Relaxed structures from a DFT study of these cases:
- Pt on Cu's site in CuAl2 (I4/mcm)
- Pt on Al's site in CuAl2 (I4/mcm)

They can include metastable forms and reference structures, such as a clean host or a free molecule. Learned potentials proposed many of the starting structures, and made any amorphous part.

A periodic cell (Al128Cu63Pt), relaxed in r2SCAN:
192
Lattice="-12.0028 0 -9.6007 0 12.0028 -9.6007 12.0028 0 -9.6007" pbc="T T T"
Al 0.959 9.945 -26.372
Al -2.058 11.043 -26.372
Al 0.959 8.044 -24.003
Al -0.959 9.952 -23.983
Al -3.958 11.044 -24.003
Al 2.051 11.044 -23.983
Cu -0.001 6.004 -22.802
Cu -3.005 9.001 -22.8
Cu 3.001 8.998 -22.8
Al 0.96 3.968 -21.599
Al 2.048 6.955 -21.601
Al -0.958 8.05 -21.605
Al -5.048 9.955 -21.601
Al 0.958 9.957 -21.597
Al -8.034 11.043 -21.599
Al -2.046 11.045 -21.597
Al 3.952 11.045 -21.605
Cu 0 6.015 -20.402
Cu -3.003 9 -20.402
Cu 3.003 9 -20.402
Al 0.955 2.066 -19.178
Al -0.96 3.968 -19.204
Al -3.96 5.045 -19.202
Al 2.046 5.048 -19.199
Al -2.048 6.955 -19.202
Al 3.959 6.958 -19.2
Al -5.044 8.044 -19.2
Al 6.958 8.042 -19.202
Al 0.958 8.05 -19.199
Al -6.955 9.957 -19.199
Al -0.958 9.957 -19.207
Al 5.048 9.955 -19.202
Al -9.937 11.048 -19.178
Al -3.952 11.045 -19.199
Al 2.046 11.045 -19.207
Al 8.034 11.043 -19.204
Cu -2.998 3.002 -18.002
Cu 3.002 2.998 -18.002
Cu -6.001 6.001 -18.001
Cu 0.001 6.004 -18.001
Cu 6.001 6.001 -18.001
Cu -9.005 9 -18.002
Cu -3.001 8.998 -18.003
Cu 3.005 9.001 -18.003
Cu 9 9.005 -18.002
Cu 0 0 -17.9
Al -3.963 0.964 -16.8
Al 2.058 0.959 -16.771
Al -0.959 2.058 -16.771
Al -5.043 3.959 -16.801
Al 0.964 3.963 -16.8
Al 6.954 3.955 -16.801
Al -8.047 5.049 -16.801
Al -2.044 5.046 -16.802
Al 3.959 5.043 -16.801
Al -3.955 6.954 -16.801
Al 2.049 6.953 -16.803
Al 8.043 6.959 -16.801
Al -6.959 8.043 -16.801
Al -0.959 8.044 -16.8
Al 5.049 8.047 -16.801
Al 11.039 8.04 -16.8
Al -5.049 9.953 -16.803
Al 0.959 9.952 -16.82
Al 6.956 9.959 -16.802
Al -8.04 11.039 -16.8
Al -2.051 11.044 -16.82
Al 3.958 11.044 -16.8
Cu 0 0 -15.562
Cu -3.004 3.002 -15.598
Cu 3.002 3.004 -15.598
Cu -6.001 6.001 -15.601
Cu 0.001 6.001 -15.601
Cu 6.001 6.001 -15.601
Cu -8.999 9 -15.598
Cu -3.004 9 -15.604
Cu 3.002 8.999 -15.604
Cu 9 8.999 -15.598
Cu -6.001 12.001 -15.601
Al -2.051 0.959 -14.383
Al 3.958 0.959 -14.402
Al -5.049 2.049 -14.4
Al 6.956 2.044 -14.4
Al 0.959 2.051 -14.383
Al -6.959 3.959 -14.401
Al -0.959 3.958 -14.402
Al 5.049 3.955 -14.402
Al -9.959 5.046 -14.4
Al -3.955 5.049 -14.402
Al 2.049 5.049 -14.4
Al 8.043 5.043 -14.401
Al -8.047 6.954 -14.402
Al -2.044 6.956 -14.4
Al 3.959 6.959 -14.401
Al 9.953 6.953 -14.4
Al -5.043 8.043 -14.401
Al 0.964 8.04 -14.402
Al 6.954 8.047 -14.402
Al -0.959 9.945 -14.431
Al -6.953 9.953 -14.4
Al 5.046 9.959 -14.4
Al -3.963 11.039 -14.402
Al 2.058 11.043 -14.431
Cu -5.998 0.001 -13.201
Cu 0 0 -13.188
Cu 5.998 -0.001 -13.201
Cu -9.005 3.002 -13.201
Cu -3.001 3.005 -13.199
Cu 3.005 3.001 -13.199
Cu 9 2.998 -13.201
Cu -6.001 6.001 -13.201
Cu 0.001 5.998 -13.201
Cu 6.001 6.001 -13.201
Cu -2.998 9 -13.201
Cu 3.002 9.005 -13.201
Al -3.952 0.958 -12.004
Al 2.046 0.958 -11.996
Al 8.034 0.96 -11.998
Al -6.955 2.046 -12.003
Al -0.958 2.046 -11.996
Al 5.048 2.048 -12.001
Al -5.044 3.959 -12.002
Al 0.958 3.952 -12.004
Al 6.958 3.96 -12
Al -8.042 5.045 -12
Al -2.048 5.048 -12.001
Al 3.959 5.044 -12.002
Al 9.957 5.048 -12.003
Al -3.96 6.958 -12
Al 2.046 6.955 -12.003
Al 8.044 6.958 -12.002
Al -6.958 8.044 -12.002
Al -0.96 8.034 -11.998
Al 5.045 8.042 -12
Al 0.955 9.937 -12.025
Al -5.048 9.957 -12.003
Al -2.066 11.048 -12.025
Cu -5.988 0 -10.801
Cu 0 0 -10.801
Cu 5.988 0 -10.801
Cu -8.996 3.006 -10.801
Cu -3.003 3.003 -10.801
Cu 3.003 3.003 -10.801
Cu 8.996 3.006 -10.801
Cu -6.001 6.001 -10.801
Cu 0 5.988 -10.801
Cu 6.001 6.001 -10.801
Cu -3.006 8.996 -10.801
Cu 3.006 8.996 -10.801
Al -8.034 0.96 -9.603
Al -2.046 0.958 -9.606
Al 3.952 0.958 -9.598
Al 9.937 0.955 -9.577
Al -5.048 2.048 -9.601
Al 0.958 2.046 -9.606
Al 6.955 2.046 -9.598
Al -6.958 3.96 -9.602
Al -0.958 3.952 -9.598
Al 5.044 3.959 -9.6
Al -3.959 5.044 -9.6
Al 2.048 5.048 -9.601
Al -2.046 6.955 -9.598
Al 3.96 6.958 -9.602
Al 0.96 8.034 -9.603
Al -0.955 9.937 -9.577
Cu -5.998 -0.001 -8.401
Cu 0 0 -8.414
Cu 5.998 0.001 -8.401
Cu -3.005 3.001 -8.402
Cu 3.001 3.005 -8.402
Cu -0.001 5.998 -8.401
Al -3.958 0.959 -7.199
Al 2.051 0.959 -7.219
Al -6.956 2.044 -7.201
Al 5.049 2.049 -7.202
Al -0.959 2.051 -7.219
Al 0.959 3.958 -7.199
Al -2.049 5.049 -7.202
Al 2.044 6.956 -7.201
Cu 0 0 -6.04
Cu 6.001 0.001 -6
Cu -3.002 3.004 -6.004
Cu 3.004 3.002 -6.004
Cu -0.001 6.001 -6
Al -2.058 0.959 -4.83
Al 3.963 0.964 -4.801
Al 0.959 2.058 -4.83
Al -0.964 3.963 -4.801
Cu 0 0 -3.701
Al 2.066 0.955 -2.424
Al -0.955 2.066 -2.424
Pt 0 0 -1.2

A periodic cell (Al127Cu64Pt), relaxed in r2SCAN:
192
Lattice="-12.0028 0 -9.6007 0 12.0028 -9.6007 12.0028 0 -9.6007" pbc="T T T"
Cu -0.001 12.001 -25.214
Al 0.956 8.052 -24.01
Al -0.95 9.958 -24.01
Al -3.954 11.048 -24.009
Al 2.038 11.04 -24.011
Cu 0.001 6.01 -22.807
Cu -2.992 9.003 -22.807
Cu 2.996 9.002 -22.806
Cu 0 11.998 -22.806
Al 0.965 3.979 -21.602
Al -2.043 5.05 -21.602
Al -3.952 6.959 -21.602
Al 2.04 6.963 -21.602
Al -0.953 8.049 -21.602
Al 5.036 8.046 -21.602
Al -5.023 9.967 -21.602
Al 0.953 9.955 -21.602
Al 6.948 9.955 -21.602
Al -2.039 11.042 -21.602
Al 3.952 11.042 -21.602
Cu 0.001 6.01 -20.396
Cu -2.992 9.003 -20.396
Cu 2.996 9.002 -20.397
Cu 0 11.998 -20.397
Al -10.041 10.963 -19.364
Al 0.955 2.051 -19.2
Al -0.96 3.968 -19.198
Al -3.953 5.049 -19.199
Al 2.046 5.048 -19.195
Al -2.04 6.962 -19.192
Al 3.958 6.961 -19.197
Al -5.034 8.042 -19.198
Al 0.956 8.052 -19.193
Al 6.957 8.051 -19.203
Al -6.951 9.957 -19.2
Al -0.95 9.958 -19.193
Al 5.039 9.958 -19.197
Al -3.954 11.048 -19.195
Al 2.038 11.04 -19.192
Al 8.032 11.044 -19.204
Cu 0.004 0.003 -18.015
Cu -3.002 3.005 -17.998
Cu 3.002 2.989 -18.008
Cu -5.997 6 -17.998
Cu 0.004 6.009 -17.99
Cu 6.003 6.005 -18.003
Cu -8.999 9.006 -18.015
Cu -2.993 9.006 -17.99
Cu 2.999 9.001 -17.99
Cu 9.015 9.01 -18.012
Cu -0.001 12.001 -17.99
Cu 5.994 12.001 -17.996
Al 2.043 0.949 -16.808
Al -0.955 2.044 -16.806
Al -5.042 3.96 -16.796
Al 0.955 3.957 -16.799
Al 3.961 5.036 -16.802
Al -2.041 5.05 -16.793
Al -3.952 6.961 -16.793
Al 2.053 6.959 -16.791
Al 8.051 6.961 -16.81
Al -6.958 8.047 -16.806
Al 5.045 8.047 -16.796
Al -0.943 8.059 -16.787
Al -11.028 9.977 -16.844
Al -5.045 9.957 -16.799
Al 0.975 9.977 -16.758
Al 6.958 9.957 -16.804
Al -8.053 11.045 -16.808
Al 3.95 11.045 -16.795
Al -2.043 11.055 -16.791
Al 9.96 11.055 -16.811
Cu -2.997 3.002 -15.6
Cu 2.999 2.993 -15.607
Cu -6 6.005 -15.6
Cu 0.008 6.014 -15.59
Cu 6.006 6 -15.604
Cu -9.004 9.001 -15.613
Cu -2.988 9.01 -15.59
Cu 3.004 9.006 -15.587
Cu 9.01 9.006 -15.613
Cu -6.009 12.001 -15.607
Al -2.041 0.958 -14.405
Al 3.951 0.95 -14.41
Al -5.047 2.047 -14.398
Al 0.956 2.039 -14.406
Al 6.952 2.042 -14.41
Al -6.955 3.955 -14.398
Al -0.951 3.956 -14.4
Al 5.043 3.951 -14.41
Al -9.957 5.048 -14.408
Al -3.953 5.049 -14.397
Al 2.042 5.031 -14.399
Al 8.049 5.049 -14.403
Al 3.959 6.934 -14.402
Al -8.044 6.961 -14.405
Al -2.037 6.965 -14.385
Al 9.963 6.962 -14.411
Al 6.969 8.042 -14.404
Al -5.046 8.051 -14.4
Al 0.98 8.065 -14.353
Al -6.964 9.958 -14.406
Al -0.937 9.982 -14.353
Al 5.051 9.957 -14.403
Al -3.971 11.044 -14.399
Al 1.961 10.963 -14.238
Cu -6.001 0 -13.201
Cu 5.992 -0.001 -13.203
Cu -9.002 3.001 -13.201
Cu -2.999 2.999 -13.2
Cu 3 2.992 -13.203
Cu 8.989 3.008 -13.204
Cu -6.003 6.003 -13.2
Cu 0.002 5.996 -13.199
Cu 6.009 5.989 -13.204
Cu 3.079 8.946 -13.193
Cu -3.006 9.004 -13.199
Al -3.957 0.956 -12.001
Al 2.039 0.952 -12.001
Al 8.028 0.967 -12.001
Al -6.963 2.039 -12.001
Al -0.956 2.036 -12.001
Al 5.042 2.042 -12.001
Al 11.03 2.098 -12.001
Al 0.953 3.947 -12.001
Al -5.05 3.952 -12.001
Al 6.954 3.953 -12.001
Al -8.046 5.045 -12.001
Al -2.042 5.046 -12.001
Al 3.967 5.027 -12.001
Al 2.049 6.95 -12.001
Al -3.956 6.96 -12.001
Al 5.098 8.029 -12.001
Al -0.943 8.059 -12.001
Pt 0.826 9.828 -12.001
Al 3.956 11.028 -12.001
Al -2.053 11.051 -12.001
Cu -6.001 0 -10.801
Cu 5.992 -0.001 -10.799
Cu -9.002 3.001 -10.801
Cu -2.999 2.999 -10.802
Cu 3 2.992 -10.799
Cu 8.989 3.008 -10.798
Cu -6.003 6.003 -10.802
Cu 0.002 5.996 -10.803
Cu 6.009 5.989 -10.798
Cu 3.079 8.946 -10.809
Cu -3.006 9.004 -10.803
Al -8.099 0.903 -9.618
Al -2.041 0.958 -9.597
Al 3.951 0.95 -9.591
Al 9.935 0.958 -9.6
Al -5.047 2.047 -9.603
Al 0.956 2.039 -9.596
Al 6.952 2.042 -9.592
Al -6.955 3.955 -9.603
Al -0.951 3.956 -9.602
Al 5.043 3.951 -9.592
Al -3.953 5.049 -9.604
Al 2.042 5.031 -9.603
Al 3.959 6.934 -9.6
Al -2.037 6.965 -9.617
Al 0.98 8.065 -9.649
Al -0.937 9.982 -9.649
Cu -6.013 0.001 -8.407
Cu -2.997 3.002 -8.402
Cu 2.999 2.993 -8.395
Cu 0.008 6.014 -8.412
Al 2.043 0.949 -7.194
Al -3.966 0.96 -7.201
Al 8.037 0.96 -7.2
Al -6.959 2.043 -7.211
Al -0.955 2.044 -7.196
Al 5.044 2.043 -7.19
Al -5.042 3.96 -7.206
Al 0.955 3.957 -7.203
Al 3.961 5.036 -7.2
Al -2.041 5.05 -7.209
Al 2.053 6.959 -7.21
Al -0.943 8.059 -7.215
Cu 0.004 0.003 -5.986
Cu 5.989 0.001 -5.994
Cu -3.002 3.005 -6.004
Cu 3.002 2.989 -5.994
Cu 0.004 6.009 -6.012
Al 3.904 0.903 -4.783
Al -2.068 0.958 -4.801
Al 0.955 2.051 -4.802
Al -0.96 3.968 -4.803
Cu -0.056 0.078 -3.592
Al 2.026 0.955 -2.4
Cu -0.056 0.078 -1.208
